Relaxed surfaces of MgGa2O4 (Fd-3m)

Miller indices refer to the conventional cell with roughly a = 8.3 Å. A slab's termination, or an adsorbate's site, needn't be the most stable one. Unless it was free, the lattice is the bulk crystal's, which may come from another functional.

A (100) slab (16 Ga, 8 Mg and 32 O atoms), relaxed in r2SCAN with the first 26 atoms held:
56
Lattice="8.3394 0 0 0 8.3394 0 0 0 22.6594" pbc="T T F"
O 1.991 2.179 10.193
O 0.094 4.076 10.193
O 6.16 6.349 10.193
O 4.264 8.245 10.193
Ga 6.255 0 10.287
Ga 0 2.085 10.287
Ga 2.085 4.17 10.287
Ga 4.17 6.255 10.287
O 8.245 0.094 10.381
O 6.349 1.991 10.381
O 4.076 4.264 10.381
O 2.179 6.16 10.381
Mg 3.127 1.042 11.33
Mg 7.297 5.212 11.33
O 6.349 0.094 12.278
O 8.245 1.991 12.278
O 2.179 4.264 12.278
O 4.076 6.16 12.278
Ga 0 0 12.372
Ga 6.255 2.085 12.372
Ga 4.17 4.17 12.372
Ga 2.085 6.255 12.372
O 4.264 2.179 12.466
O 6.16 4.076 12.466
O 0.094 6.349 12.466
O 1.991 8.245 12.466
Mg 8.031 0.297 7.74
O 1.955 0.197 8.025
O 8.136 6.412 8.016
O 3.977 1.893 8.063
O 6.453 4.365 8.062
O 0.062 2.158 8.235
O 1.851 4.043 8.246
O 6.17 8.283 8.239
Ga 4.085 0.038 8.27
Ga 2.102 2.112 8.277
Ga 8.302 4.241 8.273
Ga 6.227 6.242 8.273
O 4.298 6.485 8.251
Mg 5.219 3.121 9.051
Mg 1.161 7.178 9.204
Mg 5.331 7.416 13.455
Mg 1.05 3.133 13.609
Ga 2.058 0.013 14.387
Ga 4.132 2.014 14.387
O 6.021 2.211 14.413
O 4.232 4.097 14.425
Ga 6.272 4.142 14.383
Ga 8.255 6.217 14.389
O 2.001 6.311 14.42
O 0.129 8.109 14.409
O 2.283 1.889 14.597
O 8.147 4.362 14.596
O 6.125 6.058 14.634
O 3.966 8.182 14.644
Mg 3.862 5.958 14.919

A (100) slab (16 Ga, 8 Mg and 32 O atoms), relaxed in r2SCAN with the first 29 atoms held:
56
Lattice="8.3394 0 0 0 8.3394 0 0 0 22.6594" pbc="T T F"
Mg 8.031 0.297 6.49
O 1.955 0.197 6.775
O 3.977 1.893 6.813
O 6.453 4.365 6.812
O 8.136 6.412 6.766
Ga 4.085 0.038 7.02
Ga 2.102 2.112 7.027
O 0.062 2.158 6.985
O 1.851 4.043 6.996
Ga 8.302 4.241 7.023
Ga 6.227 6.242 7.023
O 4.298 6.485 7.001
O 6.17 8.283 6.989
Mg 5.219 3.121 7.801
Mg 1.161 7.178 7.954
O 1.991 2.179 8.943
O 0.094 4.076 8.943
O 6.16 6.349 8.943
O 4.264 8.245 8.943
Ga 6.255 0 9.037
Ga 0 2.085 9.037
Ga 2.085 4.17 9.037
Ga 4.17 6.255 9.037
O 8.245 0.094 9.131
O 6.349 1.991 9.131
O 4.076 4.264 9.131
O 2.179 6.16 9.131
Mg 3.127 1.042 10.08
Mg 7.297 5.212 10.08
O 6.396 0.138 10.99
O 8.276 2.02 11.071
Ga 6.283 2.106 11.128
Ga 4.148 4.136 11.108
O 6.13 4.071 11.148
O 2.162 4.252 11.05
Ga 2.054 6.227 11.131
O 1.981 8.213 11.146
Ga 0.016 0.038 11.153
O 4.259 2.16 11.169
O 4.077 6.168 11.156
O 0.076 6.349 11.168
Mg 5.378 7.467 12.186
Mg 1.05 3.135 12.38
Ga 2.066 0.011 13.092
Ga 4.139 1.98 13.102
O 6.034 2.207 13.122
Ga 6.265 4.145 13.087
Ga 8.225 6.223 13.104
O 0.126 8.117 13.132
O 4.248 4.068 13.157
O 1.983 6.331 13.162
O 2.282 1.88 13.321
O 8.135 4.366 13.32
O 6.15 6.073 13.332
O 3.987 8.231 13.336
Mg 3.87 5.952 13.515

A (100) slab with OH added as an adsorbate (16 Ga, 1 H, 8 Mg and 33 O atoms, net moment 1 μB), relaxed in r2SCAN with the first 29 atoms held:
58
Lattice="8.3394 0 0 0 8.3394 0 0 0 22.6594" pbc="T T F"
Mg 8.031 0.297 6.49
O 1.955 0.197 6.775
O 3.977 1.893 6.813
O 6.453 4.365 6.812
O 8.136 6.412 6.766
Ga 4.085 0.038 7.02
Ga 2.102 2.112 7.027
O 0.062 2.158 6.985
O 1.851 4.043 6.996
Ga 8.302 4.241 7.023
Ga 6.227 6.242 7.023
O 4.298 6.485 7.001
O 6.17 8.283 6.989
Mg 5.219 3.121 7.801
Mg 1.161 7.178 7.954
O 1.991 2.179 8.943
O 0.094 4.076 8.943
O 6.16 6.349 8.943
O 4.264 8.245 8.943
Ga 6.255 0 9.037
Ga 0 2.085 9.037
Ga 2.085 4.17 9.037
Ga 4.17 6.255 9.037
O 8.245 0.094 9.131
O 6.349 1.991 9.131
O 4.076 4.264 9.131
O 2.179 6.16 9.131
Mg 3.127 1.042 10.08
Mg 7.297 5.212 10.08
O 2.138 4.245 11.036
Ga 0.011 0.039 11.11
O 6.4 0.157 11.091
O 8.278 2.027 11.058
Ga 6.272 2.127 11.078
Ga 4.168 4.162 11.093
O 4.028 6.128 11.072
Ga 2.082 6.234 11.089
O 0.12 6.36 11.144
O 4.266 2.188 11.157
O 6.186 4.059 11.228
O 1.965 8.254 11.163
Mg 1.042 3.153 12.325
Ga 2.139 0.051 13.082
Mg 6.206 0.054 13.122
Ga 4.085 2.079 13.073
O 4.289 4.124 13.067
Ga 0.02 6.209 13.051
Mg 4.162 6.248 13.124
O 2.061 6.453 13.142
O 6.033 2.108 13.189
Ga 6.272 4.092 13.247
O 0.018 8.131 13.155
O 2.236 1.906 13.317
O 8.169 4.387 13.304
O 6.264 6.312 13.3
O 4.113 0.044 13.367
O 5.957 4.859 15.016
H 6.807 5.052 15.433

A (100) slab with OH added as an adsorbate (16 Ga, 1 H, 8 Mg and 33 O atoms, net moment 0.1 μB), relaxed in r2SCAN with the first 29 atoms held:
58
Lattice="8.3394 0 0 0 8.3394 0 0 0 22.6594" pbc="T T F"
Mg 8.031 0.297 6.49
O 1.955 0.197 6.775
O 3.977 1.893 6.813
O 6.453 4.365 6.812
O 8.136 6.412 6.766
Ga 4.085 0.038 7.02
Ga 2.102 2.112 7.027
O 0.062 2.158 6.985
O 1.851 4.043 6.996
Ga 8.302 4.241 7.023
Ga 6.227 6.242 7.023
O 4.298 6.485 7.001
O 6.17 8.283 6.989
Mg 5.219 3.121 7.801
Mg 1.161 7.178 7.954
O 1.991 2.179 8.943
O 0.094 4.076 8.943
O 6.16 6.349 8.943
O 4.264 8.245 8.943
Ga 6.255 0 9.037
Ga 0 2.085 9.037
Ga 2.085 4.17 9.037
Ga 4.17 6.255 9.037
O 8.245 0.094 9.131
O 6.349 1.991 9.131
O 4.076 4.264 9.131
O 2.179 6.16 9.131
Mg 3.127 1.042 10.08
Mg 7.297 5.212 10.08
O 8.242 1.989 11.036
O 4.081 6.171 11.048
O 6.341 0.088 11.051
Ga 6.255 2.077 11.124
Ga 4.168 4.179 11.108
O 2.168 4.258 11.054
Ga 2.098 6.249 11.135
O 0.115 6.356 11.149
Ga 8.323 0.009 11.157
O 4.267 2.199 11.152
O 6.149 4.074 11.158
O 1.986 8.232 11.156
Mg 0.998 3.09 12.263
Mg 5.223 7.315 12.313
Ga 2.118 0.085 13.096
Ga 4.133 2.02 13.084
O 6.066 2.29 13.126
O 4.272 4.066 13.148
Ga 6.338 4.216 13.091
Ga 8.273 6.23 13.089
O 0.199 8.157 13.134
O 1.987 6.348 13.155
O 3.995 0.135 13.302
O 2.247 2.004 13.307
O 8.251 4.339 13.307
O 6.385 6.09 13.301
Mg 2.909 4.985 14.182
O 2.782 4.824 16.037
H 2.215 4.279 16.585

A (100) slab with OH added as an adsorbate (16 Ga, 1 H, 8 Mg and 33 O atoms, net moment 1 μB), relaxed in r2SCAN with the first 29 atoms held:
58
Lattice="8.3394 0 0 0 8.3394 0 0 0 22.6594" pbc="T T F"
Mg 8.031 0.297 6.49
O 1.955 0.197 6.775
O 3.977 1.893 6.813
O 6.453 4.365 6.812
O 8.136 6.412 6.766
Ga 4.085 0.038 7.02
Ga 2.102 2.112 7.027
O 0.062 2.158 6.985
O 1.851 4.043 6.996
Ga 8.302 4.241 7.023
Ga 6.227 6.242 7.023
O 4.298 6.485 7.001
O 6.17 8.283 6.989
Mg 5.219 3.121 7.801
Mg 1.161 7.178 7.954
O 1.991 2.179 8.943
O 0.094 4.076 8.943
O 6.16 6.349 8.943
O 4.264 8.245 8.943
Ga 6.255 0 9.037
Ga 0 2.085 9.037
Ga 2.085 4.17 9.037
Ga 4.17 6.255 9.037
O 8.245 0.094 9.131
O 6.349 1.991 9.131
O 4.076 4.264 9.131
O 2.179 6.16 9.131
Mg 3.127 1.042 10.08
Mg 7.297 5.212 10.08
O 6.396 0.159 11.032
O 4.095 6.167 11.026
O 8.258 2.021 11.094
Ga 6.283 2.148 11.093
O 2.171 4.243 11.053
Ga 4.205 4.15 11.067
Ga 0.028 0.034 11.16
O 4.297 2.13 11.16
O 6.164 4.064 11.222
Ga 2.114 6.209 11.181
O 0.125 6.336 11.174
O 1.996 8.209 11.166
Mg 5.195 7.457 12.098
Mg 1.002 3.186 12.384
O 4.155 3.971 13.015
Ga 3.997 1.972 13.07
Ga 8.101 6.261 13.059
Ga 2.102 8.308 13.119
O 5.913 2.362 13.248
O 6.165 6.183 13.164
O 2.234 6.34 13.201
O 0.176 8.079 13.16
O 4.024 0.082 13.34
O 2.158 1.88 13.311
Ga 6.239 4.269 13.406
O 8.131 4.431 13.424
Mg 3.968 5.706 13.991
O 5.287 4.674 15.132
H 5.87 5.077 15.778

A (100) slab (16 Ga, 8 Mg and 32 O atoms), relaxed in r2SCAN with the first 29 atoms held:
56
Lattice="8.3394 0 0 0 8.3394 0 0 0 22.6594" pbc="T T F"
Mg 8.031 0.297 6.49
O 1.955 0.197 6.775
O 3.977 1.893 6.813
O 6.453 4.365 6.812
O 8.136 6.412 6.766
Ga 4.085 0.038 7.02
Ga 2.102 2.112 7.027
O 0.062 2.158 6.985
O 1.851 4.043 6.996
Ga 8.302 4.241 7.023
Ga 6.227 6.242 7.023
O 4.298 6.485 7.001
O 6.17 8.283 6.989
Mg 5.219 3.121 7.801
Mg 1.161 7.178 7.954
O 1.991 2.179 8.943
O 0.094 4.076 8.943
O 6.16 6.349 8.943
O 4.264 8.245 8.943
Ga 6.255 0 9.037
Ga 0 2.085 9.037
Ga 2.085 4.17 9.037
Ga 4.17 6.255 9.037
O 8.245 0.094 9.131
O 6.349 1.991 9.131
O 4.076 4.264 9.131
O 2.179 6.16 9.131
Mg 3.127 1.042 10.08
Mg 7.297 5.212 10.08
Ga 0.015 0.03 11.108
O 6.399 0.145 11.075
O 8.281 2.025 11.058
Ga 6.275 2.104 11.086
O 2.142 4.233 11.058
Ga 4.147 4.153 11.089
O 4.023 6.112 11.074
Ga 2.07 6.225 11.111
O 4.255 2.201 11.169
O 6.168 4.056 11.169
O 0.117 6.344 11.164
O 1.968 8.251 11.165
Mg 1.043 3.128 12.349
Ga 2.137 0.039 13.086
Ga 4.129 2.044 13.086
O 6.055 2.108 13.149
O 4.367 4.151 13.146
Ga 6.295 4.209 13.087
Ga 8.286 6.216 13.086
Mg 4.201 6.278 13.101
O 2.064 6.453 13.15
O 0.018 8.143 13.148
Mg 6.224 8.316 13.1
O 2.272 1.895 13.331
O 8.152 4.359 13.33
O 4.14 0.03 13.36
O 6.285 6.225 13.361

A (100) slab (16 Ga, 8 Mg and 32 O atoms), relaxed in HSE06+D4 with the first 29 atoms held:
56
Lattice="8.3394 0 0 0 8.3394 0 0 0 22.6594" pbc="T T F"
Mg 8.031 0.297 6.49
O 1.955 0.197 6.775
O 3.977 1.893 6.813
O 6.453 4.365 6.812
O 8.136 6.412 6.766
Ga 4.085 0.038 7.02
Ga 2.102 2.112 7.027
O 0.062 2.158 6.985
O 1.851 4.043 6.996
Ga 8.302 4.241 7.023
Ga 6.227 6.242 7.023
O 4.298 6.485 7.001
O 6.17 8.283 6.989
Mg 5.219 3.121 7.801
Mg 1.161 7.178 7.954
O 1.991 2.179 8.943
O 0.094 4.076 8.943
O 6.16 6.349 8.943
O 4.264 8.245 8.943
Ga 6.255 0 9.037
Ga 0 2.085 9.037
Ga 2.085 4.17 9.037
Ga 4.17 6.255 9.037
O 8.245 0.094 9.131
O 6.349 1.991 9.131
O 4.076 4.264 9.131
O 2.179 6.16 9.131
Mg 3.127 1.042 10.08
Mg 7.297 5.212 10.08
O 8.28 2.024 11.043
O 2.143 4.234 11.043
Ga 0.015 0.032 11.088
O 6.402 0.146 11.051
Ga 6.277 2.104 11.067
O 4.255 2.204 11.139
O 6.167 4.053 11.139
Ga 4.146 4.152 11.069
O 4.02 6.11 11.051
Ga 2.069 6.223 11.091
O 0.12 6.345 11.135
O 1.964 8.25 11.135
Mg 1.042 3.128 12.319
Ga 2.145 0.038 13.043
Ga 4.131 2.036 13.043
Ga 6.292 4.22 13.043
Ga 8.277 6.218 13.043
O 6.05 2.102 13.105
O 4.373 4.154 13.106
Mg 4.205 6.285 13.054
O 2.07 6.46 13.109
O 0.014 8.136 13.107
Mg 6.219 8.311 13.053
O 4.141 0.03 13.311
O 2.277 1.892 13.287
O 8.146 4.364 13.286
O 6.282 6.227 13.311

A (100) slab with OH added as an adsorbate (16 Ga, 1 H, 8 Mg and 33 O atoms, net moment 1 μB), relaxed in HSE06+D4 with the first 29 atoms held:
58
Lattice="8.3394 0 0 0 8.3394 0 0 0 22.6594" pbc="T T F"
Mg 8.031 0.297 6.49
O 1.955 0.197 6.775
O 3.977 1.893 6.813
O 6.453 4.365 6.812
O 8.136 6.412 6.766
Ga 4.085 0.038 7.02
Ga 2.102 2.112 7.027
O 0.062 2.158 6.985
O 1.851 4.043 6.996
Ga 8.302 4.241 7.023
Ga 6.227 6.242 7.023
O 4.298 6.485 7.001
O 6.17 8.283 6.989
Mg 5.219 3.121 7.801
Mg 1.161 7.178 7.954
O 1.991 2.179 8.943
O 0.094 4.076 8.943
O 6.16 6.349 8.943
O 4.264 8.245 8.943
Ga 6.255 0 9.037
Ga 0 2.085 9.037
Ga 2.085 4.17 9.037
Ga 4.17 6.255 9.037
O 8.245 0.094 9.131
O 6.349 1.991 9.131
O 4.076 4.264 9.131
O 2.179 6.16 9.131
Mg 3.127 1.042 10.08
Mg 7.297 5.212 10.08
O 8.276 2.026 11.044
O 2.137 4.247 11.022
Ga 0.01 0.04 11.09
O 6.402 0.161 11.069
Ga 6.272 2.128 11.057
O 4.268 2.191 11.128
Ga 4.167 4.161 11.07
O 4.024 6.126 11.052
Ga 2.083 6.233 11.066
O 0.124 6.36 11.116
O 1.961 8.252 11.135
O 6.186 4.057 11.205
Mg 1.04 3.153 12.292
Ga 2.147 0.052 13.038
Ga 4.083 2.081 13.031
O 4.29 4.12 13.028
Ga 0.028 6.21 13.009
Mg 6.195 0.052 13.076
Mg 4.165 6.246 13.083
O 2.063 6.46 13.107
O 0.015 8.122 13.118
O 6.027 2.108 13.152
Ga 6.271 4.092 13.201
O 6.254 6.317 13.247
O 4.111 0.047 13.322
O 2.237 1.904 13.271
O 8.165 4.394 13.263
O 5.951 4.918 14.94
H 6.792 5.107 15.37
